Relaxed structures: C2/c Pd5B2(100) on R-3m RbNdS2(10-14)

4 cells of Pd5B2(100) on 3 of RbNdS2(10-14), with [010] along [3-2-1-1]; the film is strained by +4.7% and +0.0% in the plane and −1.8% along its normal. The learned potential PET-MAD placed the film on the substrate, for up to three pairs of terminations. DFT then relaxed up to 6 Å on each side of the interface, with the rest of the substrate held and the rest of the film rigid, and the same atoms of each slab alone.

The interface (32 B, 18 Nd, 80 Pd, 18 Rb and 36 S atoms), relaxed in r2SCAN+rVV10:
184
Lattice="4.1958 9.0447 0 -8.3916 9.0447 0 0 0 43.2" pbc="T T F"
S 0.002 1.717 7.11
Rb -6.288 8.158 7.121
Rb -2.093 8.158 7.121
Rb 2.103 8.158 7.121
S -4.193 10.762 7.11
S 0.003 10.762 7.11
Nd -2.098 3.547 7.421
Nd -6.294 12.592 7.421
Nd -2.098 12.592 7.421
S -4.194 5.561 7.471
S 0.001 5.561 7.471
S -4.194 14.605 7.471
S -2.098 3.72 10.225
S -6.294 12.765 10.225
S -2.098 12.765 10.225
Rb 0.002 1.155 10.373
Nd -4.197 5.734 10.353
Nd -0.001 5.734 10.353
Rb -4.194 10.2 10.373
Rb 0.002 10.2 10.373
Nd -4.197 14.779 10.353
S -6.295 7.674 10.55
S -2.099 7.674 10.55
S 2.097 7.674 10.55
S -4.196 5.791 13.292
S 0 5.791 13.292
S -4.196 14.835 13.292
Rb -2.098 3.205 13.498
Nd -6.294 7.728 13.498
Nd -2.098 7.728 13.498
Nd 2.098 7.728 13.498
Rb -6.294 12.25 13.498
Rb -2.098 12.25 13.498
S 0 0.62 13.704
S -4.196 9.665 13.704
S 0 9.665 13.704
S -6.294 7.737 16.361
S -2.098 7.737 16.361
S 2.098 7.737 16.361
Nd 0 0.629 16.566
Rb -4.196 5.152 16.566
Rb 0 5.152 16.566
Nd -4.196 9.674 16.566
Nd 0 9.674 16.566
Rb -4.196 14.196 16.566
S -2.098 2.567 16.772
S -6.294 11.611 16.772
S -2.098 11.611 16.772
S 0.012 0.668 19.409
S -4.188 9.733 19.428
S -0.023 9.707 19.426
Rb -2.117 7.095 19.566
Nd -2.087 11.684 19.647
Nd -2.125 2.58 19.665
Rb -6.227 7.149 19.726
Rb 2.05 7.134 19.701
Nd -6.282 11.669 19.654
S -4.19 13.651 19.846
S -4.187 4.523 19.945
S -0.018 4.508 19.853
Rb 0.019 0.042 22.511
S -6.238 11.726 22.537
S -2.111 11.741 22.488
S -2.115 2.461 22.623
S -2.137 6.408 22.635
Rb -0.111 8.947 22.635
Nd -0.066 4.461 22.707
Rb -4.121 9.256 22.654
Nd -4.201 13.724 22.698
Nd -4.163 4.504 22.902
S 2.024 6.482 23.078
S -2.084 15.621 23.282
Pd -2.563 11.932 24.918
Pd -1.941 6.346 25.017
Pd -4.565 7.301 25.031
Pd 2.592 10.013 25.118
Pd 0.003 10.94 25.087
Pd 0.793 5.459 25.206
Pd -7.136 8.415 25.216
Pd -5.315 12.878 25.165
Pd 3.011 6.975 25.564
Pd 0.796 2.338 25.743
Pd -2.784 14.734 25.658
Pd -1.709 3.7 25.787
Pd 0.371 8.205 25.842
Pd -2.307 9.133 25.768
Pd -4.859 10.254 25.823
Pd -0.23 13.626 25.872
B -4.671 14.251 26.536
B 0.175 4.142 26.632
B -1.466 7.448 26.641
B 2.303 8.667 26.582
B -3.009 10.931 26.623
B -5.198 6.402 26.681
B -6.732 9.729 26.654
B 0.702 11.941 26.659
Pd -0.542 5.87 27.649
Pd -3.258 6.782 27.573
Pd 4.093 9.043 27.6
Pd -1.153 11.308 27.599
Pd -3.645 12.691 27.553
Pd 2 4.553 27.654
Pd -5.727 8.16 27.675
Pd 1.584 10.382 27.677
Pd -4.126 15.328 28.289
Pd -0.326 3.076 28.38
Pd -3.028 4.013 28.385
Pd 1.766 7.587 28.351
Pd -0.956 8.544 28.372
Pd -3.488 9.888 28.389
Pd -6.202 10.814 28.372
Pd -1.426 14.401 28.403
B 1.326 3.385 29.65
B -3.923 5.646 29.617
B 3.428 7.894 29.593
B -1.821 10.175 29.623
B -3.275 13.926 29.61
B -2.191 2.59 29.667
B -0.098 7.131 29.65
B -5.358 9.403 29.691
Pd -1.815 5.892 30.046
Pd -4.093 7.713 30.041
Pd -7.054 8.127 30.044
Pd 3.252 9.959 30.05
Pd -2.015 12.235 30.034
Pd -4.934 12.666 30.029
Pd 1.137 5.454 30.057
Pd 0.29 10.403 30.053
Pd -3.553 3.959 31.046
Pd -1.455 8.482 31.046
Pd -6.7 10.743 31.046
Pd -4.602 15.265 31.046
Pd -0.648 3.473 31.073
Pd 1.45 7.995 31.073
Pd -3.795 10.257 31.073
Pd -1.697 14.779 31.073
Pd 1.914 4.189 32.31
Pd -0.316 6.155 32.318
Pd -3.331 6.45 32.31
Pd -5.561 8.416 32.318
Pd 4.012 8.711 32.31
Pd 1.782 10.678 32.318
Pd -1.233 10.972 32.31
Pd -3.463 12.939 32.318
B -0.193 1.785 32.392
B -1.957 4.766 32.396
B 1.905 6.307 32.392
B -3.34 8.569 32.392
B 0.141 9.288 32.396
B -5.104 11.549 32.396
B -1.242 13.091 32.392
B -3.006 16.071 32.396
Pd -0.752 3.568 33.689
Pd 1.346 8.09 33.689
Pd -1.624 8.485 33.67
Pd -3.898 10.351 33.689
Pd -6.869 10.746 33.67
Pd 0.474 13.007 33.67
Pd -1.8 14.874 33.689
Pd -4.771 15.268 33.67
Pd 1.096 5.508 34.847
Pd -1.908 5.862 34.845
Pd -4.149 7.769 34.847
Pd -7.153 8.123 34.845
Pd 3.194 10.031 34.847
Pd 0.19 10.384 34.845
Pd -2.051 12.292 34.847
Pd -5.055 12.646 34.845
B -0.577 4.484 35.617
B -5.821 6.745 35.617
B -2.2 7.764 35.61
B 1.521 9.006 35.617
B -7.445 10.025 35.61
B -3.723 11.267 35.617
B -0.102 12.287 35.61
B -5.347 14.548 35.61
Pd -2.232 3.207 36.023
Pd -0.134 7.729 36.023
Pd -5.379 9.99 36.023
Pd -3.281 14.513 36.023
Pd 0.835 3.01 36.054
Pd -4.41 5.271 36.054
Pd 2.932 7.532 36.054
Pd -2.312 9.793 36.054

The strained slab of C2/c Pd5B2(100) alone (32 B and 80 Pd atoms), relaxed in r2SCAN+rVV10:
112
Lattice="4.1958 9.0447 0 -8.3916 9.0447 0 0 0 24" pbc="T T F"
Pd -2.013 6.28 6.541
Pd -7.257 8.541 6.541
Pd 0.085 10.802 6.54
Pd -5.16 13.063 6.541
Pd 0.693 5.34 6.551
Pd -4.552 7.601 6.551
Pd 2.791 9.862 6.551
Pd -2.454 12.123 6.551
Pd 0.905 2.401 7.115
Pd 3.003 6.924 7.115
Pd -2.242 9.185 7.115
Pd -0.144 13.707 7.114
Pd -1.694 3.572 7.172
Pd 0.404 8.094 7.171
Pd -4.841 10.355 7.172
Pd -2.743 14.877 7.172
B 0.154 4.139 8.019
B -5.091 6.4 8.019
B -1.456 7.472 8.006
B 2.251 8.661 8.019
B -6.701 9.733 8.006
B -2.993 10.922 8.019
B 0.642 11.994 8.006
B -4.603 14.256 8.006
Pd 1.999 4.546 9.017
Pd -0.518 5.892 9.037
Pd -3.246 6.807 9.017
Pd -5.763 8.153 9.037
Pd 4.097 9.069 9.017
Pd 1.58 10.414 9.037
Pd -1.148 11.33 9.017
Pd -3.665 12.676 9.037
Pd -0.336 3.092 9.777
Pd -3.053 4.03 9.753
Pd 1.762 7.614 9.777
Pd -0.955 8.552 9.753
Pd -3.483 9.875 9.777
Pd -6.2 10.813 9.753
Pd -1.385 14.397 9.777
Pd -4.102 15.336 9.753
B -2.204 2.613 11.029
B 1.334 3.4 11.004
B -3.911 5.661 11.004
B -0.106 7.135 11.029
B 3.432 7.922 11.004
B -5.351 9.397 11.029
B -1.813 10.183 11.004
B -3.253 13.919 11.029
Pd 1.14 5.461 11.445
Pd -1.806 5.893 11.439
Pd -4.105 7.722 11.445
Pd -7.051 8.154 11.439
Pd 3.237 9.983 11.445
Pd 0.292 10.415 11.439
Pd -2.007 12.245 11.445
Pd -4.953 12.676 11.439
Pd -3.558 3.973 12.441
Pd -1.46 8.495 12.441
Pd -6.705 10.756 12.441
Pd -4.607 15.278 12.441
Pd -0.653 3.486 12.469
Pd 1.445 8.009 12.469
Pd -3.8 10.27 12.469
Pd -1.702 14.792 12.469
Pd 1.909 4.202 13.706
Pd -0.32 6.168 13.713
Pd -3.336 6.463 13.706
Pd -5.565 8.43 13.713
Pd 4.007 8.724 13.706
Pd 1.777 10.691 13.713
Pd -1.238 10.986 13.706
Pd -3.467 12.952 13.713
B -0.198 1.798 13.787
B -1.962 4.779 13.791
B 1.9 6.321 13.787
B -3.345 8.582 13.787
B 0.136 9.301 13.791
B -5.108 11.562 13.791
B -1.247 13.104 13.787
B -3.011 16.085 13.791
Pd -0.756 3.581 15.084
Pd 1.342 8.104 15.084
Pd -1.629 8.498 15.065
Pd -3.903 10.365 15.084
Pd -6.873 10.759 15.065
Pd 0.469 13.021 15.065
Pd -1.805 14.887 15.084
Pd -4.775 15.282 15.065
Pd 1.092 5.522 16.243
Pd -1.913 5.875 16.24
Pd -4.153 7.783 16.243
Pd -7.157 8.137 16.24
Pd 3.19 10.044 16.243
Pd 0.185 10.398 16.24
Pd -2.055 12.305 16.243
Pd -5.059 12.659 16.24
B -0.581 4.497 17.013
B -5.826 6.758 17.013
B -2.205 7.777 17.005
B 1.517 9.019 17.013
B -7.45 10.039 17.005
B -3.728 11.281 17.013
B -0.107 12.3 17.005
B -5.352 14.561 17.005
Pd 0.83 3.023 17.45
Pd -2.236 3.22 17.419
Pd -4.415 5.284 17.45
Pd 2.928 7.545 17.45
Pd -0.139 7.742 17.419
Pd -2.317 9.807 17.45
Pd -5.383 10.004 17.419
Pd -3.285 14.526 17.419

The interface (32 B, 18 Nd, 80 Pd, 18 Rb and 36 S atoms), relaxed in r2SCAN+rVV10:
184
Lattice="4.1958 9.0447 0 -8.3916 9.0447 0 0 0 43.2" pbc="T T F"
S 0.002 1.717 6.984
Rb -6.288 8.158 6.996
Rb -2.093 8.158 6.996
Rb 2.103 8.158 6.996
S -4.193 10.762 6.984
S 0.003 10.762 6.984
Nd -2.098 3.547 7.295
S -4.194 5.561 7.346
S 0.001 5.561 7.346
Nd -6.294 12.592 7.295
Nd -2.098 12.592 7.295
S -4.194 14.605 7.346
S -2.098 3.72 10.1
S -6.294 12.765 10.1
S -2.098 12.765 10.1
Rb 0.002 1.155 10.248
Nd -4.197 5.734 10.227
Nd -0.001 5.734 10.227
Rb -4.194 10.2 10.248
Rb 0.002 10.2 10.248
Nd -4.197 14.779 10.227
S -6.295 7.674 10.424
S -2.099 7.674 10.424
S 2.097 7.674 10.424
S -4.196 5.791 13.167
S 0 5.791 13.167
S -4.196 14.835 13.167
Rb -2.098 3.205 13.372
Nd -6.294 7.728 13.372
Nd -2.098 7.728 13.372
Nd 2.098 7.728 13.372
Rb -6.294 12.25 13.372
Rb -2.098 12.25 13.372
S 0 0.62 13.578
S -4.196 9.665 13.578
S 0 9.665 13.578
S -6.294 7.737 16.235
S -2.098 7.737 16.235
S 2.098 7.737 16.235
Nd 0 0.629 16.441
Rb -4.196 5.152 16.441
Rb 0 5.152 16.441
Nd -4.196 9.674 16.441
Nd 0 9.674 16.441
Rb -4.196 14.196 16.441
S -2.098 2.567 16.646
S -6.294 11.611 16.646
S -2.098 11.611 16.646
S 0.028 0.662 19.265
S -4.166 9.736 19.304
S -0.036 9.688 19.303
Rb -2.109 7.067 19.438
Nd -2.133 2.546 19.546
Rb -6.181 7.142 19.537
Rb 2.026 7.099 19.488
Nd -6.253 11.671 19.538
Nd -2.076 11.699 19.505
S -4.174 13.665 19.708
S -0.029 4.435 19.777
S -4.154 4.495 19.847
Rb -8.359 9.081 22.304
S -2.119 11.817 22.32
S -6.121 11.748 22.437
S -2.113 6.324 22.468
S -2.192 2.37 22.599
Nd -0.041 4.357 22.648
S 1.97 6.457 22.647
Rb -0.166 8.83 22.56
Rb -4.025 9.357 22.583
Nd -4.153 13.903 22.556
Nd -4.173 4.514 22.851
S -6.132 6.711 22.868
Pd -4.458 7.329 24.742
Pd -2.333 12.055 24.681
Pd 1.211 5.734 24.834
Pd -1.814 6.157 24.795
Pd -7.152 7.911 24.837
Pd 2.913 10.313 24.806
Pd 0.201 10.817 24.785
Pd -5.305 12.413 24.781
B -3.571 13.343 25.896
Pd -0.663 3.773 26.013
B 3.655 8.392 25.987
B -5.568 8.85 26.019
B -1.517 10.599 26.029
Pd -3.704 4.08 26.11
B -3.517 6.106 26.116
Pd 1.422 8.228 26.133
Pd -1.56 8.561 26.139
Pd -3.985 10.178 26.111
Pd -6.986 10.57 26.053
Pd -1.93 14.597 26.071
Pd -4.754 15.213 26.108
B 1.463 3.67 26.198
B -0.155 6.79 26.158
B 1.902 11.44 26.294
Pd -2.233 12.143 27.345
Pd 1.054 5.453 27.421
Pd -1.831 6.027 27.428
Pd -4.277 7.666 27.376
Pd -7.146 8.179 27.434
Pd 3.141 9.974 27.398
Pd 0.219 10.558 27.418
Pd -5.042 12.727 27.388
Pd 0.772 2.909 28.428
Pd -2.184 3.333 28.442
Pd -4.505 5.171 28.502
Pd 2.895 7.45 28.503
Pd -0.074 7.83 28.495
Pd -2.382 9.69 28.527
Pd -5.378 10.047 28.526
Pd -3.26 14.55 28.548
B -5.828 6.855 28.832
B 1.552 9.136 28.818
B -3.736 11.37 28.839
B -5.436 14.424 28.844
B -0.533 4.59 28.893
B -2.27 7.639 28.91
B -7.551 9.889 28.855
B -0.188 12.163 28.906
Pd 1.173 5.334 30.042
Pd -4.071 7.595 30.042
Pd 3.271 9.856 30.042
Pd -1.973 12.117 30.042
Pd -1.725 5.887 30.063
Pd -6.969 8.148 30.063
Pd 0.373 10.409 30.063
Pd -4.872 12.671 30.063
Pd -0.753 3.455 30.933
Pd 1.345 7.978 30.933
Pd -3.9 10.239 30.933
Pd -1.802 14.761 30.933
Pd -3.654 4.006 30.953
Pd -1.556 8.529 30.953
Pd -6.8 10.79 30.953
Pd -4.702 15.312 30.953
B -0.268 1.613 31.908
B -1.91 4.85 31.937
B 1.83 6.136 31.908
B -3.415 8.397 31.908
B 0.188 9.372 31.937
B -5.057 11.633 31.937
B -1.317 12.919 31.908
B -2.959 16.156 31.937
Pd -0.113 5.748 32.68
Pd -2.901 6.53 32.731
Pd -5.357 8.009 32.68
Pd -8.146 8.791 32.731
Pd 1.985 10.27 32.68
Pd -0.803 11.052 32.731
Pd -3.259 12.531 32.68
Pd -6.048 13.313 32.731
Pd -0.099 2.935 33.529
Pd -2.815 3.846 33.548
Pd 1.999 7.457 33.529
Pd -0.717 8.369 33.548
Pd -3.246 9.719 33.529
Pd -5.961 10.63 33.548
Pd -1.148 14.241 33.529
Pd -3.864 15.152 33.548
B -1.84 2.5 34.935
B -3.682 5.389 34.913
B 0.258 7.022 34.935
B -4.986 9.283 34.935
B -1.584 9.911 34.913
B -6.829 12.172 34.913
B -2.889 13.806 34.935
B -4.731 16.695 34.913
Pd -0.617 0.685 35.213
Pd 1.481 5.207 35.213
Pd -1.421 5.762 35.155
Pd -3.764 7.468 35.213
Pd -6.665 8.023 35.155
Pd 0.677 10.284 35.155
Pd -1.666 11.991 35.213
Pd -4.567 12.545 35.155
Pd -0.35 3.306 36.139
Pd 1.748 7.829 36.139
Pd -3.497 10.09 36.139
Pd -1.399 14.612 36.139
Pd -3.235 3.821 36.166
Pd -1.137 8.343 36.166
Pd -6.382 10.605 36.166
Pd -4.284 15.127 36.166

The strained slab of C2/c Pd5B2(100) alone (32 B and 80 Pd atoms), relaxed in r2SCAN+rVV10:
112
Lattice="4.1958 9.0447 0 -8.3916 9.0447 0 0 0 25.6" pbc="T T F"
Pd 0.786 5.502 7.148
Pd -4.459 7.764 7.148
Pd 2.884 10.025 7.148
Pd -2.363 12.288 7.147
Pd -2.102 6.045 7.163
Pd -7.348 8.306 7.162
Pd -0.004 10.567 7.163
Pd -5.25 12.829 7.162
Pd -1.02 3.579 8.134
Pd 1.078 8.101 8.135
Pd -1.834 8.649 8.075
Pd -4.167 10.363 8.137
Pd -7.078 10.909 8.074
Pd 0.263 13.171 8.073
Pd -2.07 14.886 8.136
Pd -4.981 15.432 8.075
B 1.208 3.93 8.428
B -4.036 6.192 8.427
B -0.611 6.858 8.378
B 3.308 8.453 8.425
B -5.855 9.118 8.377
B -1.935 10.716 8.424
B 1.487 11.382 8.38
B -3.758 13.641 8.377
Pd 0.354 5.495 9.755
Pd -2.346 6.431 9.768
Pd -4.89 7.757 9.755
Pd -7.59 8.691 9.768
Pd 2.453 10.017 9.755
Pd -0.248 10.953 9.768
Pd -2.791 12.279 9.754
Pd -5.493 13.213 9.768
Pd 0.463 2.828 10.551
Pd -2.338 3.603 10.594
Pd 2.561 7.35 10.552
Pd -0.24 8.125 10.595
Pd -2.683 9.612 10.553
Pd -5.484 10.386 10.597
Pd -0.586 14.134 10.552
Pd -3.387 14.908 10.596
B -0.556 4.475 11.351
B -5.801 6.737 11.351
B -2.171 7.758 11.38
B 1.542 8.998 11.351
B -7.417 10.019 11.379
B -3.703 11.26 11.35
B -0.073 12.28 11.38
B -5.319 14.541 11.379
Pd 1.208 5.337 12.347
Pd -4.036 7.598 12.347
Pd 3.306 9.859 12.347
Pd -1.938 12.12 12.347
Pd -1.69 5.89 12.368
Pd -6.934 8.152 12.368
Pd 0.408 10.413 12.368
Pd -4.837 12.674 12.368
Pd -0.718 3.458 13.238
Pd 1.38 7.981 13.238
Pd -3.865 10.242 13.238
Pd -1.767 14.764 13.238
Pd -3.619 4.009 13.258
Pd -1.521 8.532 13.258
Pd -6.765 10.793 13.258
Pd -4.667 15.315 13.258
B -0.233 1.616 14.213
B -1.875 4.853 14.241
B 1.865 6.139 14.213
B -3.38 8.4 14.213
B 0.223 9.375 14.241
B -5.022 11.636 14.241
B -1.282 12.922 14.213
B -2.924 16.159 14.241
Pd -0.078 5.751 14.985
Pd -2.866 6.533 15.036
Pd -5.322 8.012 14.985
Pd -8.111 8.794 15.036
Pd 2.02 10.273 14.985
Pd -0.768 11.055 15.036
Pd -3.224 12.534 14.985
Pd -6.013 13.316 15.036
Pd -0.064 2.938 15.834
Pd 2.034 7.461 15.834
Pd -3.211 9.722 15.834
Pd -1.113 14.244 15.834
Pd -2.78 3.85 15.853
Pd -0.682 8.372 15.853
Pd -5.926 10.633 15.853
Pd -3.829 15.155 15.853
B -1.805 2.503 17.24
B -3.647 5.392 17.217
B 0.293 7.025 17.24
B -4.951 9.286 17.24
B -1.549 9.914 17.217
B -6.794 12.175 17.217
B -2.854 13.809 17.24
B -4.696 16.698 17.217
Pd -0.582 0.688 17.518
Pd 1.516 5.21 17.518
Pd -1.386 5.765 17.46
Pd -3.729 7.471 17.518
Pd -6.63 8.026 17.46
Pd 0.712 10.287 17.46
Pd -1.631 11.994 17.518
Pd -4.532 12.549 17.46
Pd -0.315 3.309 18.444
Pd 1.783 7.832 18.444
Pd -3.462 10.093 18.444
Pd -1.364 14.615 18.444
Pd -3.2 3.824 18.47
Pd -1.102 8.347 18.47
Pd -6.347 10.608 18.47
Pd -4.249 15.13 18.47

The interface (32 B, 18 Nd, 80 Pd, 18 Rb and 36 S atoms), relaxed in r2SCAN+rVV10:
184
Lattice="4.1958 9.0447 0 -8.3916 9.0447 0 0 0 43.2" pbc="T T F"
S 0.002 1.717 6.989
Rb -6.288 8.158 7.001
Rb -2.093 8.158 7.001
Rb 2.103 8.158 7.001
S -4.193 10.762 6.989
S 0.003 10.762 6.989
Nd -2.098 3.547 7.3
Nd -6.294 12.592 7.3
Nd -2.098 12.592 7.3
S -4.194 5.561 7.351
S 0.001 5.561 7.351
S -4.194 14.605 7.351
S -2.098 3.72 10.105
S -6.294 12.765 10.105
S -2.098 12.765 10.105
Nd -4.197 5.734 10.232
Nd -0.001 5.734 10.232
Nd -4.197 14.779 10.232
Rb 0.002 1.155 10.253
Rb -4.194 10.2 10.253
Rb 0.002 10.2 10.253
S -6.295 7.674 10.429
S -2.099 7.674 10.429
S 2.097 7.674 10.429
S -4.196 5.791 13.172
S 0 5.791 13.172
S -4.196 14.835 13.172
Rb -2.098 3.205 13.377
Nd -6.294 7.728 13.377
Nd -2.098 7.728 13.377
Nd 2.098 7.728 13.377
Rb -6.294 12.25 13.377
Rb -2.098 12.25 13.377
S 0 0.62 13.583
S -4.196 9.665 13.583
S 0 9.665 13.583
S -6.294 7.737 16.24
S -2.098 7.737 16.24
S 2.098 7.737 16.24
Nd 0 0.629 16.446
Rb -4.196 5.152 16.446
Rb 0 5.152 16.446
Nd -4.196 9.674 16.446
Nd 0 9.674 16.446
Rb -4.196 14.196 16.446
S -2.098 2.567 16.651
S -6.294 11.611 16.651
S -2.098 11.611 16.651
S 0.009 0.67 19.322
S -4.242 9.687 19.304
S 0.018 9.681 19.284
Rb -6.319 7.06 19.434
Nd -2.093 2.603 19.534
Rb -2.178 7.099 19.502
Rb 2.18 7.12 19.549
Nd -2.127 11.591 19.538
Nd -6.296 11.674 19.545
S -0.003 4.595 19.743
S -0.034 13.508 19.736
S -4.188 13.521 19.843
S -2.028 2.66 22.416
Rb -0.051 8.974 22.374
S -6.365 11.784 22.422
Rb -4.395 8.903 22.524
S -2.106 11.427 22.465
S -2.174 15.375 22.468
Rb 0.086 0.212 22.618
Nd -0.078 4.703 22.592
Nd -0.07 13.424 22.606
S -2.317 6.447 22.697
Nd -4.11 13.44 22.813
S 2.201 6.544 22.868
B 2.285 6.585 24.744
Pd -2.121 15.182 24.849
Pd -6.589 12.299 24.87
Pd -1.317 3.599 24.995
Pd -3.253 5.91 24.992
Pd -1.381 10.472 24.959
Pd -4.319 10.564 25.111
Pd 0.958 8.297 25.188
Pd -4.468 17.032 25.293
B -1.274 5.687 25.535
B -2.861 9.082 25.549
B 0.703 10.341 25.496
B -0.805 13.723 25.518
B 0.127 2.195 25.58
B -6.544 8.044 25.592
B -4.477 12.555 25.566
Pd 0.696 5.717 26.031
Pd -4.904 14.441 26.078
Pd -1.539 7.693 26.309
Pd -4.558 8.109 26.328
Pd 0.431 12.237 26.264
Pd -2.52 12.743 26.31
Pd -6.887 9.888 26.39
Pd 2.676 10.233 26.358
Pd 0.434 3.215 27.382
Pd -1.824 5.003 27.426
Pd -4.727 5.528 27.391
Pd 2.382 7.626 27.441
Pd 0.146 9.648 27.431
Pd -2.699 10.035 27.415
Pd -5.059 11.87 27.436
Pd -2.881 16.196 27.421
B -3.629 4.229 28.691
B -1.545 8.755 28.721
B 1.916 9.424 28.67
B -6.826 10.99 28.728
B -4.72 15.546 28.731
Pd -0.041 0.551 28.809
Pd -2.29 2.519 28.809
B -0.163 4.97 28.822
Pd 2.049 5.095 28.763
Pd -0.157 7.066 28.773
B -5.414 7.218 28.791
Pd -3.146 7.38 28.82
Pd -5.418 9.317 28.813
B -3.337 11.745 28.769
Pd -1.09 11.925 28.802
Pd -3.365 13.843 28.823
Pd 0.282 3.25 30.033
Pd -4.963 5.511 30.033
Pd 2.38 7.772 30.033
Pd -2.865 10.034 30.033
Pd -2.058 5.025 30.061
Pd 0.04 9.547 30.061
Pd -5.205 11.809 30.061
Pd -3.107 16.331 30.061
Pd 0.566 5.725 31.225
Pd -1.668 7.668 31.235
Pd -4.679 7.986 31.225
Pd -6.912 9.93 31.235
Pd 2.664 10.247 31.225
Pd 0.43 12.191 31.235
Pd -2.581 12.508 31.225
Pd -4.814 14.452 31.235
B -1.586 3.324 31.503
B -3.344 6.311 31.523
B 0.512 7.846 31.503
B -4.732 10.108 31.503
B -1.246 10.833 31.523
B -6.491 13.094 31.523
B -2.634 14.63 31.503
B -4.393 17.617 31.523
Pd 0.168 3.364 32.723
Pd -2.21 5.001 32.747
Pd -5.076 5.625 32.723
Pd 2.266 7.887 32.723
Pd -0.112 9.523 32.747
Pd -2.978 10.148 32.723
Pd -5.357 11.784 32.747
Pd -3.259 16.306 32.747
Pd 0.062 0.714 33.556
Pd 2.16 5.236 33.556
Pd -0.24 6.842 33.559
Pd -3.085 7.497 33.556
Pd -5.485 9.103 33.559
Pd 1.858 11.364 33.559
Pd -0.987 12.019 33.556
Pd -3.387 13.625 33.559
B -0.705 2.367 34.896
B -2.018 6.266 34.917
B 1.393 6.889 34.896
B -7.262 8.527 34.917
B -3.852 9.151 34.896
B 0.08 10.789 34.917
B -5.165 13.05 34.917
B -1.754 13.673 34.896
Pd -3.665 4.946 35.137
Pd -1.567 9.469 35.137
Pd -6.812 11.73 35.137
Pd -4.714 16.252 35.137
Pd -0.727 4.447 35.165
Pd -5.972 6.709 35.165
Pd 1.371 8.97 35.165
Pd -3.874 11.231 35.165
Pd -0.267 0.81 36.166
Pd 1.831 5.332 36.166
Pd -0.539 7.047 36.16
Pd -3.414 7.593 36.166
Pd -5.784 9.308 36.16
Pd 1.558 11.569 36.16
Pd -1.316 12.116 36.166
Pd -3.686 13.831 36.16

The strained slab of C2/c Pd5B2(100) alone (32 B and 80 Pd atoms), relaxed in r2SCAN+rVV10:
112
Lattice="4.1958 9.0447 0 -8.3916 9.0447 0 0 0 25.6" pbc="T T F"
Pd -1.236 3.727 7.255
Pd -3.418 5.789 7.289
Pd 0.862 8.25 7.256
Pd -1.321 10.313 7.289
Pd -4.383 10.511 7.256
Pd -6.566 12.574 7.289
Pd -2.285 15.033 7.256
Pd -4.467 17.096 7.289
B 0.2 2.255 7.666
B -1.323 5.738 7.693
B 2.297 6.777 7.667
B -6.568 7.999 7.693
B -2.947 9.039 7.666
B 0.774 10.261 7.693
B -4.471 12.522 7.693
B -0.849 13.56 7.667
Pd 0.63 5.762 8.458
Pd -1.633 7.641 8.454
Pd -4.614 8.023 8.456
Pd -6.877 9.902 8.454
Pd 2.728 10.284 8.457
Pd 0.465 12.163 8.454
Pd -2.517 12.546 8.458
Pd -4.78 14.425 8.454
Pd 0.369 3.158 9.606
Pd -1.906 5.032 9.623
Pd -4.876 5.42 9.606
Pd 2.467 7.681 9.606
Pd 0.192 9.554 9.623
Pd -2.779 9.942 9.606
Pd -5.054 11.816 9.623
Pd -2.955 16.338 9.623
B -3.678 4.204 10.923
B -0.195 4.942 10.942
B -5.439 7.204 10.943
B -1.58 8.726 10.923
B 1.903 9.464 10.943
B -6.824 10.988 10.923
B -3.341 11.726 10.942
B -4.727 15.51 10.922
Pd -0.055 0.556 10.979
Pd -2.29 2.528 10.981
Pd 2.043 5.079 10.979
Pd -0.192 7.05 10.981
Pd -3.201 7.34 10.979
Pd -5.437 9.311 10.981
Pd -1.103 11.862 10.979
Pd -3.339 13.834 10.981
Pd 0.263 3.242 12.225
Pd -4.982 5.503 12.225
Pd 2.361 7.764 12.225
Pd -2.884 10.026 12.225
Pd -2.077 5.017 12.253
Pd 0.021 9.54 12.253
Pd -5.224 11.801 12.253
Pd -3.126 16.323 12.253
Pd 0.546 5.717 13.417
Pd -1.687 7.661 13.427
Pd -4.698 7.978 13.417
Pd -6.932 9.922 13.427
Pd 2.644 10.239 13.417
Pd 0.411 12.183 13.427
Pd -2.6 12.501 13.417
Pd -4.834 14.444 13.427
B -1.605 3.316 13.695
B -3.363 6.303 13.715
B 0.493 7.839 13.695
B -4.752 10.1 13.695
B -1.266 10.825 13.715
B -6.51 13.087 13.715
B -2.654 14.622 13.695
B -4.412 17.609 13.715
Pd 0.149 3.357 14.915
Pd -2.229 4.993 14.939
Pd -5.096 5.618 14.915
Pd 2.247 7.879 14.915
Pd -0.131 9.515 14.939
Pd -2.998 10.14 14.915
Pd -5.376 11.776 14.939
Pd -3.278 16.299 14.939
Pd 0.042 0.706 15.748
Pd 2.14 5.228 15.748
Pd -3.104 7.489 15.748
Pd -1.007 12.012 15.748
Pd -0.26 6.834 15.751
Pd -5.504 9.095 15.751
Pd 1.838 11.356 15.751
Pd -3.406 13.617 15.751
B -0.724 2.359 17.088
B -2.037 6.258 17.109
B 1.374 6.882 17.088
B -7.282 8.52 17.109
B -3.871 9.143 17.088
B 0.061 10.781 17.109
B -5.184 13.042 17.109
B -1.773 13.665 17.088
Pd -3.684 4.939 17.328
Pd -1.586 9.461 17.328
Pd -6.831 11.722 17.328
Pd -4.733 16.244 17.328
Pd -0.747 4.44 17.357
Pd -5.992 6.701 17.357
Pd 1.351 8.962 17.357
Pd -3.894 11.223 17.357
Pd -0.286 0.802 18.358
Pd 1.812 5.324 18.358
Pd -0.559 7.039 18.352
Pd -3.433 7.585 18.358
Pd -5.804 9.301 18.352
Pd 1.539 11.562 18.352
Pd -1.335 12.108 18.358
Pd -3.706 13.823 18.352
